Relaxed crystal structures

NiPdIn2 (C2/m), relaxed in r2SCAN:
{"group": "C2/m", "cell": {"a": 12.6, "b": 4.284, "c": 5.398, "beta": 101.86}, "sites": [["Ni", "2a", 0, 0, 0], ["Ni", "2c", 0, 0, 0.5], ["Pd", "4i", 0.1999, 0, 0.3332], ["In", "4i", 0.4366, 0, 0.716], ["In", "4i", 0.1803, 0, 0.8247]]}

ScNiIn2 (Cmcm), relaxed in r2SCAN:
{"group": "Cmcm", "cell": {"a": 4.212, "b": 10.051, "c": 7.169}, "sites": [["Sc", "4c", 0, 0.0679, 0.25], ["Ni", "4c", 0, 0.7913, 0.25], ["In", "8f", 0, 0.3586, 0.0466]]}

TiNiIn2 (Cmcm), relaxed in r2SCAN:
{"group": "Cmcm", "cell": {"a": 4.356, "b": 10.291, "c": 6.393}, "sites": [["Ti", "4c", 0, 0.0634, 0.25], ["Ni", "4c", 0, 0.8311, 0.25], ["In", "8f", 0, 0.3585, 0.0252]]}

ScCoIn2 (Cmcm), no spin, relaxed in r2SCAN:
{"group": "Cmcm", "cell": {"a": 3.638, "b": 10.293, "c": 8.078}, "sites": [["Sc", "4c", 0, 0.0759, 0.25], ["Co", "4c", 0, 0.7593, 0.25], ["In", "8f", 0, 0.3604, 0.051]]}

ScPdIn2 (Cmcm), relaxed in r2SCAN:
{"group": "Cmcm", "cell": {"a": 4.37, "b": 10.271, "c": 7.322}, "sites": [["Sc", "4c", 0, 0.073, 0.25], ["Pd", "4c", 0, 0.7941, 0.25], ["In", "8f", 0, 0.3635, 0.0454]]}
